Relaxed point defects in Ba2BiTaO6 (R-3)

Each is one defect in a periodic cell, named by the atoms that it adds and removes. Nearby atoms may have rearranged, and its site needn't be the most stable one. Unless it was free, the lattice is the bulk crystal's, which may come from another functional.

O in place of one Ba atom (Ba11Bi6O37Ta6, charge -3, atomic moments summing to 0.9 μB), loosely relaxed in r2SCAN+rVV10:
60
Lattice="0 3.5086 9.766 0 10.5258 0 -9.1156 5.2629 0" pbc="T T T"
Bi -2.988 5.315 0.019
Bi -6.018 10.537 0.022
Bi -0.104 10.467 0.155
O -2.137 9.901 0.974
O -7.321 14.51 1.095
O -1.426 4.239 1.175
Ba -6.074 6.989 1.186
O -8.799 7.393 1.223
O -4.589 9.234 1.178
Ba -9.059 12.246 1.155
Ba -2.997 12.381 1.206
O -4.573 4.381 1.352
O -2.775 7.098 1.39
O -7.729 9.9 1.432
O -5.627 12.313 1.376
Ta -6.04 13.994 2.437
Ta -9.1 8.841 2.458
Ta -2.974 8.784 2.463
O -0.978 8.881 2.801
O -4.697 7.899 3.387
O -1.446 2.781 3.479
O -6.085 5.1 3.508
O -0.295 5.332 3.507
O -3.404 10.385 3.52
O -7.241 12.972 3.559
Ba -3.073 5.238 3.657
Ba -6.064 10.517 3.66
O -4.516 13.351 3.69
O -7.736 8.326 3.754
O -2.269 7.759 4.075
Bi -6.144 7.03 4.809
Bi -0.073 7.187 4.762
Bi -2.943 12.216 4.833
O -7.596 11.137 6.01
Ba -6.01 14.012 6.04
Ba -0.013 3.588 6.133
O -4.402 5.92 6.082
Ba -3.116 8.818 6.22
O -5.798 8.899 6.179
O -4.778 11.522 6.174
O -2.761 14.159 6.191
O -1.537 6.204 6.307
O -1.568 11.064 6.385
O -8.678 14.184 6.399
O -7.821 17 6.425
Ta -2.979 5.272 7.305
Ta -6.164 10.553 7.273
Ta -9.06 15.825 7.345
O -7.51 9.552 8.343
O -6.439 12.2 8.326
O -3.245 6.88 8.431
O -4.319 14.811 8.378
Ba -0.008 7.003 8.531
Ba -6.047 7.084 8.521
O -4.742 9.996 8.545
Ba -3.081 12.299 8.523
O -1.508 4.636 8.556
O -1.148 9.516 8.59
O -0.354 12.231 8.593
O -7.565 15.416 8.639

O in place of one Ta atom (Ba12Bi6O37Ta5, charge -1), loosely relaxed in r2SCAN+rVV10:
60
Lattice="0 3.5086 9.766 0 10.5258 0 -9.1156 5.2629 0" pbc="T T T"
Bi -6.038 10.462 0.021
Bi -9.092 5.37 0.095
O -1.461 3.804 1.038
O -4.976 4.659 1.021
Ba -0.014 7.043 1.133
O -2.778 7.322 1.144
Ba -6.031 7.093 1.248
O -1.69 9.973 1.229
Ba -3.106 12.255 1.179
O -6 12.487 1.192
O -8.735 6.995 1.309
O -4.589 9.534 1.312
O -7.723 9.653 1.347
O -7.761 14.718 1.355
Ta -0.079 3.474 2.412
Ta -2.922 8.816 2.428
Ta -6.114 14.08 2.418
O -4.414 13.652 3.15
O -0.545 5.102 3.212
O -1.314 2.404 3.513
O -6.291 5.174 3.522
O -4.119 7.774 3.472
O -1.398 8.251 3.466
O -3.272 10.418 3.572
Ba -3.103 5.314 3.727
O -7.719 8.24 3.708
Ba -6.051 10.476 3.694
O -7.135 13.014 3.678
Ba -9.106 15.802 4.012
Bi -6.056 7.055 4.904
Bi -9.083 12.132 4.876
Bi -3.091 12.344 4.866
O -8.963 13.839 6.011
O -4.512 5.708 6.138
Ba -2.809 8.897 6.141
O -1.734 11.321 6.079
O -4.996 11.568 6.145
O -7.531 16.756 6.119
O -1.764 6.34 6.186
Ba -9.082 8.472 6.232
Ba -6.343 14.154 6.172
O -2.597 14.217 6.2
O -7.699 10.953 6.308
O -5.81 8.84 6.354
Ta -3.025 5.253 7.317
Ta -6.072 10.512 7.352
O -0.033 10.245 7.907
O -3.375 6.892 8.424
O -4.462 10.001 8.448
Ba -6.293 6.933 8.506
Ba -2.824 12.226 8.489
Ba -9.106 12.34 8.47
O -4.199 14.701 8.478
O -7.911 14.976 8.542
O -1.403 4.725 8.56
O -1.187 9.577 8.554
O -6.336 12.067 8.567
O -7.357 9.476 8.664
O -0.124 12.497 8.714
Bi -3.161 8.715 9.756

O in place of one Bi atom (Ba12Bi5O37Ta6, charge -1), loosely relaxed in r2SCAN+rVV10:
60
Lattice="0 3.5086 9.766 0 10.5258 0 -9.1156 5.2629 0" pbc="T T T"
Bi -6.033 10.569 0.014
O -7.857 4.867 0.907
Ba -0.242 6.941 1.057
Ba -2.784 12.177 1.108
O -4.944 4.483 1.206
Ba -6.263 6.943 1.17
O -1.638 4.189 1.337
O -9.083 7.301 1.307
O -4.687 9.333 1.347
O -1.902 9.711 1.28
O -7.924 9.808 1.27
O -2.967 7.106 1.363
O -5.517 12.302 1.52
O -7.627 14.073 1.487
Ta -0.019 3.565 2.442
Ta -3.09 8.744 2.39
Ta -5.88 13.912 2.567
Ba -0.008 10.501 3.228
O -6.306 5.105 3.486
O -0.318 5.205 3.55
O -7.674 8.196 3.582
O -1.584 8.203 3.556
O -3.236 10.609 3.588
O -1.389 2.479 3.665
Ba -2.988 5.365 3.687
O -4.355 7.936 3.737
Ba -6.046 10.44 3.691
O -4.318 13.544 3.714
O -7.081 12.926 3.761
Bi -6.112 6.98 4.904
Bi -9.077 12.318 4.85
Bi -2.982 12.301 4.878
O -4.558 5.687 5.96
Ba -3.023 8.808 6.047
O -4.661 11.622 5.988
O -8.908 14.275 6.008
O -1.811 6.264 6.113
O -7.513 11.177 6.088
O -1.651 11.189 6.097
Ba -6.12 14.027 6.143
O -2.758 14.006 6.138
O -5.788 8.94 6.22
O -7.863 16.879 6.24
Ba -0.03 3.543 6.359
Ta -3.112 5.326 7.306
Ta -0.026 10.517 7.296
Ta -6.057 10.569 7.32
O -3.495 6.914 8.318
O -6.26 12.296 8.337
O -1.646 4.715 8.36
O -1.354 9.429 8.359
O -7.341 9.756 8.399
O -4.51 10.114 8.445
O -0.307 12.059 8.399
O -4.365 14.747 8.39
O -7.697 15.162 8.443
Ba -9.075 12.073 8.641
Ba -2.898 12.417 8.573
Ba -6.537 7.212 8.726
Bi -3.152 8.723 9.704

O in place of one Bi atom (Ba12Bi5O37Ta6, charge -3), loosely relaxed in r2SCAN+rVV10:
60
Lattice="0 3.5086 9.766 0 10.5258 0 -9.1156 5.2629 0" pbc="T T T"
Bi -3.059 5.206 0.028
Bi -6.049 10.574 0.097
O -8.905 7.62 0.947
Ba -0.201 7.297 1.018
O -2.067 9.506 1.044
Ba -6.32 6.782 1.11
Ba -2.526 12.088 1.069
O -4.782 4.468 1.243
O -7.402 14.238 1.172
O -8.899 6.182 1.253
O -3.072 6.986 1.389
O -4.859 9.169 1.427
O -1.573 4.335 1.543
O -7.976 10.193 1.516
O -5.393 12.234 1.534
Ta -3.166 8.727 2.378
Ta -5.994 13.907 2.403
Ta -9.108 8.939 2.569
O -7.486 8.116 3.313
O -1.161 2.274 3.353
O -6.348 5.113 3.449
O -1.516 8.162 3.425
O -3.279 10.38 3.464
O -7.233 12.961 3.646
Ba -9.094 15.701 3.611
Ba -3.076 5.324 3.697
Ba -6.028 10.479 3.69
O -4.263 7.748 3.793
O -4.492 13.609 3.762
O -0.317 4.81 4.067
Bi -6.114 6.964 4.813
Bi -0.015 7.004 4.836
Bi -2.987 12.307 4.793
O -4.772 11.535 6.036
O -7.983 16.799 6.044
O -4.642 5.702 6.093
O -1.882 6.376 6.1
Ba -3.115 8.764 6.084
O -5.882 8.954 6.104
O -1.599 10.93 6.145
Ba -6.072 13.973 6.086
O -8.844 14.073 6.14
O -7.62 11.211 6.224
O -2.748 14.111 6.256
Ba -9.106 8.816 6.534
Ta -3.066 5.285 7.319
Ta -6.051 10.54 7.317
Ta -0.028 10.513 7.286
O -3.523 6.9 8.339
O -1.515 4.892 8.372
O -7.238 9.546 8.421
O -4.471 9.973 8.363
O -0.295 12.063 8.362
O -6.216 12.203 8.411
Ba -9.029 12.298 8.429
O -7.528 15.225 8.354
Ba -6.228 7.076 8.55
O -1.193 9.422 8.482
Ba -3.014 12.289 8.467
O -4.26 14.717 8.534

Ba in place of one Bi atom (Ba13Bi5O36Ta6, charge -1), loosely relaxed in r2SCAN+rVV10:
60
Lattice="0 3.5086 9.766 0 10.5258 0 -9.1156 5.2629 0" pbc="T T T"
Ba -0.002 10.524 0.008
Bi -6.079 10.53 0.072
O -1.445 4.075 1.217
O -4.84 4.415 1.223
Ba -5.974 6.956 1.184
Ba -0.099 6.953 1.209
Ba -3.045 12.385 1.209
O -2.831 7.197 1.296
O -2.058 9.93 1.3
O -7.58 14.269 1.302
O -8.573 7.303 1.356
O -4.722 9.267 1.397
O -7.818 9.954 1.397
O -5.684 12.265 1.474
Ta -9.076 8.794 2.452
Ta -3.082 8.802 2.461
Ta -6.081 13.973 2.459
O -1.26 2.449 3.497
O -6.372 5.148 3.451
O -1.464 8.264 3.506
O -0.366 5.166 3.572
O -4.278 7.667 3.64
O -4.48 13.529 3.635
Ba -3.05 5.265 3.658
O -3.405 10.351 3.67
Ba -6.09 10.519 3.701
O -7.229 12.984 3.745
Ba -9.093 15.789 3.703
O -7.662 8.338 3.764
Bi -6.064 7.021 4.879
Bi -0.001 7.016 4.882
Bi -3.06 12.273 4.888
O -1.898 6.312 6.013
O -1.462 10.949 6
Ba -0.021 3.497 6.075
O -4.645 5.767 6.14
Ba -3.038 8.773 6.067
O -5.72 8.938 6.102
O -4.841 11.622 6.121
Ba -6.071 14.025 6.109
O -8.757 14.126 6.199
O -7.659 11.028 6.259
O -2.752 14.149 6.305
O -7.86 16.838 6.252
Ta -3.038 5.319 7.306
Ta -6.04 10.494 7.306
Ta -0.039 10.504 7.312
O -3.421 7.024 8.3
O -1.52 5.014 8.439
O -1.295 9.358 8.381
O -4.397 10.026 8.366
O -0.544 12.015 8.382
Ba -6.07 6.913 8.544
O -7.061 9.37 8.473
O -6.287 12.101 8.463
O -4.272 14.879 8.549
Ba -9.013 12.343 8.568
Ba -3.152 12.35 8.581
O -7.673 15.233 8.55
Bi -3.038 8.764 9.695

Ta in place of one Ba atom (Ba11Bi6O36Ta7, charge +3), loosely relaxed in r2SCAN+rVV10:
60
Lattice="0 3.5086 9.766 0 10.5258 0 -9.1156 5.2629 0" pbc="T T T"
Bi -6.027 10.546 0.026
Bi -0.049 10.555 0.105
Bi -3.036 5.161 0.268
O -8.895 7.331 1.02
O -1.931 9.671 1.009
O -7.396 14.49 0.968
Ba -6.172 6.967 1.102
Ba -0.006 7.128 1.133
Ba -2.975 12.201 1.166
O -4.568 9.138 1.295
O -8.106 9.924 1.281
O -5.645 12.448 1.335
O -4.816 4.713 1.578
O -1.741 3.949 1.676
O -2.52 7.092 1.824
Ta -9.027 8.732 2.425
Ta -3.023 8.872 2.447
Ta -6.189 13.953 2.403
O -7.322 8.233 3.303
O -7.473 12.76 3.318
O -3.453 10.609 3.362
O -7.358 15.481 3.515
O -0.628 1.661 3.576
O -1.143 9.161 3.579
Ba -6.07 10.531 3.663
Ba -3.042 5.276 3.812
O -4.821 13.655 3.81
O -0.315 4.76 3.857
O -4.047 7.934 3.881
Ta -9.095 15.793 4.313
Bi -6.052 7.081 4.777
Bi -3.057 12.236 4.786
Bi -9.087 12.279 4.792
O -1.442 10.961 5.914
O -8.766 14.303 5.895
O -7.993 16.791 5.873
O -6.074 8.854 6.062
O -7.551 11.381 6.058
O -4.621 11.384 6.076
Ba -6.023 14.043 6.147
Ba -0.012 3.525 6.195
O -4.566 5.977 6.338
O -1.734 6.312 6.326
Ba -3.076 8.761 6.26
O -2.883 14.182 6.305
Ta -6.082 10.529 7.292
Ta -3.023 5.279 7.372
Ta -9.105 15.778 7.379
O -7.477 9.679 8.325
O -0.26 12.159 8.286
O -7.527 15.217 8.331
O -1.232 9.478 8.379
O -4.675 9.787 8.405
O -6.161 12.183 8.352
O -1.531 4.634 8.531
Ba -6.016 7.075 8.499
Ba -9.095 12.222 8.495
Ba -3.089 12.294 8.503
O -4.355 14.778 8.579
O -3.253 6.887 8.697

Ta in place of one Ba atom (Ba11Bi6O36Ta7, charge +2, atomic moments summing to 0.7 μB), loosely relaxed in r2SCAN+rVV10:
60
Lattice="0 3.5086 9.766 0 10.5258 0 -9.1156 5.2629 0" pbc="T T T"
Bi -6.021 10.523 0.035
Bi -0.033 10.556 0.097
Bi -3.035 5.159 0.248
O -7.392 14.472 0.947
O -8.887 7.309 1.005
O -1.904 9.698 1.043
Ba -6.147 6.959 1.099
Ba -0.004 7.122 1.144
Ba -2.972 12.206 1.16
O -4.563 9.159 1.295
O -8.113 9.922 1.263
O -5.609 12.467 1.36
O -4.813 4.681 1.533
O -1.728 3.939 1.667
O -2.534 7.106 1.809
Ta -9.01 8.71 2.412
Ta -6.188 13.948 2.402
Ta -3.018 8.883 2.47
O -7.302 8.191 3.248
O -7.465 12.727 3.306
O -3.479 10.637 3.364
O -7.483 15.4 3.514
O -1.232 9.108 3.636
O -0.638 12.161 3.55
Ba -6.079 10.497 3.694
Ba -3.043 5.276 3.792
O -4.842 13.708 3.833
O -0.303 4.687 3.873
O -4.051 7.966 3.889
Ta -0.056 10.515 4.333
Bi -6.003 6.935 4.662
Bi -9.101 12.267 4.804
Bi -3.073 12.295 4.793
O -1.508 10.958 5.92
O -8.856 14.219 5.938
O -8.07 16.667 5.862
O -5.889 9.11 6.068
O -7.57 11.422 6.102
Ba -9.036 8.748 6.177
O -4.604 11.583 6.15
Ba -6.068 14.048 6.159
O -4.529 5.908 6.283
O -1.724 6.328 6.32
Ba -3.099 8.761 6.253
O -2.773 14.172 6.305
Ta -6.052 10.555 7.307
Ta -3.004 5.266 7.355
Ta -0.015 10.495 7.381
O -7.436 9.667 8.334
O -0.286 12.15 8.267
O -7.553 15.234 8.341
O -1.265 9.464 8.395
O -6.2 12.269 8.399
O -1.516 4.654 8.537
Ba -6.002 7.065 8.458
O -4.628 9.895 8.472
Ba -9.083 12.226 8.486
Ba -3.082 12.303 8.515
O -4.344 14.781 8.559
O -3.272 6.899 8.658

Ta in place of one Bi atom (Ba12Bi5O36Ta7, charge +2), relaxed in r2SCAN+rVV10:
60
Lattice="0 3.5086 9.766 0 10.5258 0 -9.1156 5.2629 0" pbc="T T T"
Bi -3.045 5.265 0.025
Ta -0.002 10.524 0.001
O -1.494 9.76 1.15
O -7.734 14.857 1.143
O -9.02 6.913 1.186
Ba -6.167 7.026 1.189
O -4.43 9.395 1.22
O -7.879 9.607 1.202
Ba -3.003 12.203 1.185
Ba -9.067 12.351 1.182
O -5.948 12.516 1.241
O -1.556 4.011 1.301
O -4.852 4.597 1.289
O -2.717 7.143 1.335
Ta -0.034 3.505 2.438
Ta -3.016 8.754 2.436
Ta -6.064 14.074 2.442
O -3.153 10.459 3.449
O -0.219 5.092 3.517
O -6.423 5.162 3.537
O -7.585 8.103 3.503
O -7.411 13.071 3.515
O -1.26 2.447 3.594
O -4.271 7.871 3.596
O -1.509 8.218 3.611
Ba -0.017 10.513 3.607
O -4.62 13.526 3.579
Ba -3.035 5.287 3.688
Ba -6.06 10.531 3.672
Bi -6.148 7.012 4.881
Bi 0 7.019 4.887
Bi -2.968 12.282 4.886
Ba -3.056 8.762 6.098
Ba -6.079 14.012 6.086
O -4.494 5.775 6.186
Ba -9.099 8.783 6.159
O -7.607 11.079 6.153
O -4.847 11.427 6.173
O -2.694 14.138 6.216
O -7.858 16.846 6.169
O -1.707 6.227 6.251
O -5.966 8.838 6.311
O -1.534 11.191 6.259
O -8.897 14.204 6.25
Ta -3.049 5.219 7.326
Ta -6.101 10.542 7.33
Ta -9.085 15.794 7.331
O -6.403 12.149 8.432
O -3.173 6.777 8.525
O -4.691 9.895 8.544
O -4.275 14.695 8.466
O -7.563 15.285 8.466
O -1.394 4.439 8.615
Ba -0.053 6.947 8.582
Ba -6.112 7.091 8.582
O -7.631 9.534 8.612
O -1.243 9.685 8.561
Ba -2.95 12.269 8.579
O -0.103 12.379 8.572
Bi -6.075 14.028 9.744

Bi in place of one O atom (Ba12Bi7O35Ta6, charge +3), loosely relaxed in r2SCAN+rVV10:
60
Lattice="0 3.5086 9.766 0 10.5258 0 -9.1156 5.2629 0" pbc="T T T"
Ba -5.5 7.142 0.752
O -5.823 12.484 1.138
O -2.87 7.241 1.17
Ba -0.035 7.346 1.245
O -4.367 9.618 1.176
Ba -3.104 12.225 1.168
O -7.447 14.807 1.216
O -1.6 4.018 1.266
O -4.673 4.555 1.304
O -1.553 9.715 1.461
O -8.063 10.224 1.53
Bi -8.088 6.73 2.362
Ta -3.08 8.784 2.417
Ta -6.057 14.054 2.411
Ta -0.176 3.965 2.518
O -0.943 2.082 3.037
O -4.6 7.852 3.319
O -4.504 13.167 3.424
O -7.398 13.069 3.452
Ba -3.334 5.4 3.636
Ba -5.988 10.593 3.582
O -5.987 4.929 3.737
O -1.811 7.873 3.651
O -7.756 8.502 3.674
O -3.2 10.286 3.713
O -0.747 5.015 3.932
Ba -0.454 10.08 4.179
Bi -3.085 12.305 4.835
Bi -0.047 6.93 4.948
Bi -6.169 7.027 4.892
O -7.598 11.04 6.003
O -4.771 11.586 5.987
Ba -3.165 8.707 6.108
O -5.824 8.906 6.059
Ba -6.073 14.072 6.082
O -3.018 14.233 6.101
O -8.01 16.766 6.083
Ba -0.048 3.461 6.154
O -4.499 6.103 6.16
O -1.631 6.267 6.381
O -8.915 14.06 6.416
O -1.623 11.006 6.463
Ta -6.091 10.528 7.182
Ta -3.082 5.281 7.304
Ta -9.093 15.755 7.436
O -4.521 9.901 8.241
O -7.375 9.569 8.342
O -6.259 12.141 8.281
O -1.641 4.422 8.426
Ba -3.071 12.362 8.445
O -4.454 14.835 8.403
O -7.388 15.392 8.362
Ba -9.072 12.246 8.524
O -0.19 12.247 8.529
O -3.217 6.797 8.561
Ba -5.992 7.121 8.577
O -0.934 9.502 8.813
Bi -0.04 3.502 9.674
Bi -2.932 8.745 9.702
Bi -6.127 14.173 9.717

Bi in place of one O atom (Ba12Bi7O35Ta6, charge +2, atomic moments summing to 0.8 μB), loosely relaxed in r2SCAN+rVV10:
60
Lattice="0 3.5086 9.766 0 10.5258 0 -9.1156 5.2629 0" pbc="T T T"
Ba -5.5 7.12 0.766
O -5.76 12.467 1.145
O -7.389 14.748 1.145
O -2.862 7.226 1.185
Ba -0.036 7.324 1.225
O -4.368 9.603 1.154
Ba -3.068 12.233 1.18
O -1.547 4.027 1.281
O -4.648 4.555 1.326
O -1.581 9.689 1.419
O -8.028 10.275 1.62
Bi -8.162 6.717 2.221
Ta -3.078 8.789 2.408
Ta -6.05 14.048 2.397
Ta -0.147 3.994 2.609
O -0.941 2.172 3.169
O -4.597 7.882 3.321
O -7.401 13.045 3.414
O -4.488 13.176 3.44
Ba -3.372 5.414 3.648
Ba -5.974 10.606 3.582
O -1.814 7.903 3.651
O -3.188 10.316 3.674
O -6.021 4.886 3.753
O -7.792 8.641 3.831
O -0.835 5.059 3.963
Ba -0.423 10.1 4.135
Bi -6.269 7.058 4.778
Bi -3.065 12.307 4.83
Bi -0.047 6.947 4.961
O -5.853 8.899 6.048
O -7.604 11.076 6.035
O -4.764 11.586 5.98
Ba -3.198 8.68 6.073
Ba -6.062 14.082 6.09
O -2.974 14.224 6.134
O -8.04 16.775 6.064
Ba -0.069 3.491 6.166
O -4.496 6.076 6.156
O -1.638 6.295 6.408
O -1.648 10.916 6.433
O -8.869 14.041 6.384
Ta -6.075 10.521 7.175
Ta -3.097 5.294 7.305
Ta -9.107 15.738 7.424
O -4.502 9.884 8.218
O -6.209 12.137 8.292
O -7.379 15.393 8.346
O -7.344 9.59 8.352
Ba -3.081 12.364 8.422
O -4.458 14.819 8.402
O -1.648 4.484 8.476
Ba -5.988 7.11 8.533
O -0.272 12.15 8.501
Ba -9.041 12.211 8.535
O -3.259 6.795 8.581
O -0.907 9.422 8.795
Bi -2.901 8.717 9.714
Bi -0.061 13.995 9.666
Bi -6.121 14.177 9.726

Bi in place of one Ba atom (Ba11Bi7O36Ta6, charge +3), loosely relaxed in r2SCAN+rVV10:
60
Lattice="0 3.5086 9.766 0 10.5258 0 -9.1156 5.2629 0" pbc="T T T"
Bi -9.111 5.277 0.035
Bi -6.042 10.533 0.013
Bi -3.067 5.218 0.115
O -7.666 14.642 1.011
O -1.64 9.72 1.089
O -8.938 7.062 1.182
Ba -6.134 7.061 1.179
O -4.482 9.367 1.227
O -8.014 9.718 1.172
Ba -3.01 12.187 1.186
Ba -9.106 12.317 1.247
O -5.826 12.553 1.245
O -4.853 4.688 1.416
O -2.729 7.129 1.395
O -1.678 3.97 1.541
Ta 0 3.479 2.46
Ta -3.001 8.791 2.464
Ta -6.129 14.078 2.462
O -7.413 8.241 3.43
O -3.275 10.498 3.435
O -7.436 12.93 3.431
O -6.828 15.652 3.522
O -0.233 5.019 3.626
O -4.212 7.846 3.639
O -1.436 8.4 3.609
O -0.973 2.219 3.732
Ba -3.023 5.31 3.708
Ba -6.043 10.561 3.684
O -4.74 13.646 3.695
Bi -9.108 15.818 4.141
Bi -6.161 7.06 4.81
Bi -9.096 12.314 4.86
Bi -2.95 12.277 4.852
O -8.061 16.879 5.866
O -1.541 11.026 6.031
O -8.816 14.346 5.968
Ba -3.078 8.743 6.131
Ba -9.097 8.885 6.133
Ba -6.046 13.986 6.135
O -4.504 5.814 6.233
O -6.031 8.858 6.21
O -7.542 11.247 6.192
O -4.733 11.378 6.193
O -1.717 6.225 6.286
O -2.732 14.103 6.29
Ta -3.061 5.232 7.338
Ta -6.063 10.533 7.321
Ta -9.103 15.843 7.37
O -7.508 15.285 8.261
O -1.216 9.557 8.411
O -0.177 12.269 8.39
O -7.542 9.543 8.521
O -4.665 9.781 8.505
O -6.249 12.122 8.481
O -4.297 14.697 8.514
O -1.399 4.525 8.581
O -3.21 6.765 8.596
Ba -0.001 6.944 8.567
Ba -6.032 7.082 8.578
Ba -3.049 12.261 8.566

Bi in place of one Ba atom (Ba11Bi7O36Ta6, charge +1), loosely relaxed in r2SCAN+rVV10:
60
Lattice="0 3.5086 9.766 0 10.5258 0 -9.1156 5.2629 0" pbc="T T T"
Bi -6.055 10.546 0.047
Bi -3.034 5.224 0.106
Bi -0.018 10.541 0.076
O -1.905 9.72 1.121
O -7.477 14.463 1.08
Ba -6.101 7 1.209
O -8.862 7.261 1.151
O -8.006 9.89 1.245
Ba -2.999 12.245 1.211
Ba -0.028 7.07 1.265
O -4.64 9.276 1.283
O -4.781 4.595 1.379
O -2.758 7.102 1.449
O -5.669 12.392 1.366
O -1.66 4.027 1.53
Ta -6.12 14.027 2.444
Ta -9.087 8.746 2.46
Ta -3.036 8.814 2.457
O -7.414 8.248 3.419
O -3.387 10.493 3.448
O -7.407 12.9 3.445
O -1.46 8.453 3.619
O -6.647 15.611 3.554
O -0.981 2.216 3.684
O -0.276 5.031 3.684
Ba -3.046 5.285 3.717
O -4.245 7.783 3.67
Ba -6.071 10.547 3.684
O -4.634 13.565 3.7
Bi -0.02 10.566 4.213
Bi -6.089 7.033 4.831
Bi -3.041 12.284 4.845
Bi -9.104 12.299 4.873
O -1.503 10.893 5.92
O -8.705 14.324 5.932
O -8.068 16.89 5.881
Ba -0.005 3.6 6.131
Ba -3.116 8.73 6.129
Ba -6.004 14.009 6.119
O -4.556 5.831 6.237
O -1.771 6.305 6.24
O -5.93 8.886 6.188
O -7.556 11.225 6.17
O -4.72 11.449 6.177
O -2.768 14.148 6.255
Ta -6.078 10.522 7.336
Ta -3.029 5.253 7.365
Ta -9.109 15.808 7.356
O -1.207 9.446 8.341
O -0.339 12.196 8.267
O -7.51 15.334 8.284
O -7.416 9.574 8.449
O -6.262 12.154 8.442
O -1.474 4.687 8.502
O -4.608 9.865 8.497
O -4.279 14.718 8.53
O -3.311 6.839 8.556
Ba -6.025 7.078 8.562
Ba -9.082 12.226 8.572
Ba -3.099 12.269 8.576

Bi in place of one Ba atom (Ba11Bi7O36Ta6, charge +2, atomic moments summing to 0.9 μB), loosely relaxed in r2SCAN+rVV10:
60
Lattice="0 3.5086 9.766 0 10.5258 0 -9.1156 5.2629 0" pbc="T T T"
Bi -6.041 10.544 0.029
Bi -3.067 5.213 0.112
Bi 0.001 10.54 0.065
O -7.569 14.53 1.037
O -1.783 9.71 1.116
Ba -6.111 7.051 1.188
O -8.904 7.169 1.189
O -8.023 9.798 1.193
Ba -3.007 12.207 1.203
Ba -0.025 7.048 1.259
O -4.563 9.334 1.26
O -5.727 12.491 1.297
O -4.832 4.668 1.415
O -2.775 7.112 1.395
O -1.678 3.992 1.56
Ta -6.136 14.056 2.449
Ta -9.098 8.746 2.463
Ta -3.015 8.798 2.453
O -7.403 8.265 3.433
O -7.427 12.904 3.423
O -3.314 10.469 3.464
O -6.796 15.639 3.528
O -4.244 7.806 3.642
O -1.464 8.352 3.594
O -0.954 2.234 3.739
O -0.241 5.037 3.656
Ba -3.026 5.303 3.719
Ba -6.043 10.561 3.677
O -4.718 13.635 3.713
Bi -9.106 15.84 4.161
Bi -6.116 7.054 4.811
Bi -9.097 12.311 4.856
Bi -2.989 12.282 4.854
O -8.782 14.346 5.936
O -8.075 16.884 5.861
O -1.536 10.982 5.995
Ba -3.09 8.74 6.126
Ba -9.104 8.878 6.139
Ba -6.031 13.994 6.132
O -4.523 5.816 6.232
O -5.968 8.87 6.189
O -7.524 11.24 6.174
O -4.709 11.414 6.182
O -1.743 6.26 6.268
O -2.745 14.112 6.278
Ta -6.064 10.527 7.334
Ta -3.04 5.236 7.359
Ta 0.001 10.562 7.365
O -0.242 12.224 8.336
O -7.507 15.303 8.255
O -1.207 9.495 8.386
O -1.454 4.621 8.547
O -7.453 9.572 8.472
O -4.618 9.821 8.497
O -6.234 12.141 8.465
O -4.297 14.695 8.515
O -3.278 6.786 8.586
Ba -6.022 7.077 8.564
Ba -9.09 12.211 8.566
Ba -3.074 12.261 8.566

Bi in place of one Ta atom (Ba12Bi7O36Ta5, charge -2), loosely relaxed in r2SCAN+rVV10:
60
Lattice="0 3.5086 9.766 0 10.5258 0 -9.1156 5.2629 0" pbc="T T T"
Bi -3.092 5.173 0.084
Bi -6.045 10.464 0.06
Bi -0.038 10.556 0.091
O -5.258 4.483 0.949
O -1.49 3.731 1.121
Ba -6.084 6.984 1.143
O -1.947 9.776 1.078
Ba -0.036 6.946 1.15
O -7.888 9.691 1.156
Ba -3.119 12.224 1.185
O -2.781 7.095 1.423
O -5.981 12.304 1.409
O -7.894 14.461 1.444
O -4.674 9.145 1.638
O -8.652 7.027 1.668
Ta 0 3.507 2.442
Ta -6.155 14.053 2.389
Ta -2.957 8.752 2.494
O -0.461 5.251 3.214
O -4.435 13.661 3.24
O -1.221 8.342 3.443
O -6.331 5.183 3.46
O -3.133 10.499 3.474
O -1.224 2.585 3.728
Ba -3.028 5.292 3.739
Ba -5.993 10.581 3.698
Ba -9.075 15.859 3.733
O -7.622 8.547 3.76
O -7.162 13.028 3.807
O -3.859 7.795 3.93
Bi -6.025 7.104 4.8
Bi -9.071 12.246 4.793
Bi -3.069 12.342 4.821
O -7.664 16.926 5.993
Ba -0.021 3.497 6.135
O -4.639 5.794 6.148
O -1.827 6.289 6.103
O -1.754 11.211 6.076
O -4.862 11.506 6.122
Ba -6.087 14.035 6.135
Ba -2.992 8.802 6.199
O -7.593 10.953 6.189
O -8.832 13.883 6.164
O -2.8 14.182 6.244
O -5.727 8.812 6.289
Ta -3.053 5.306 7.316
Ta -6.06 10.481 7.333
Bi 0 10.524 7.325
Ba -6.122 6.983 8.449
O -3.385 6.974 8.359
O -6.314 12.129 8.405
O -1.52 4.832 8.459
O -7.285 9.496 8.544
O -4.473 9.993 8.5
Ba -9.091 12.289 8.511
Ba -3.028 12.277 8.516
O -0.281 12.428 8.487
O -4.251 14.807 8.527
O -7.362 15.102 8.573
O -1.453 9.384 8.658
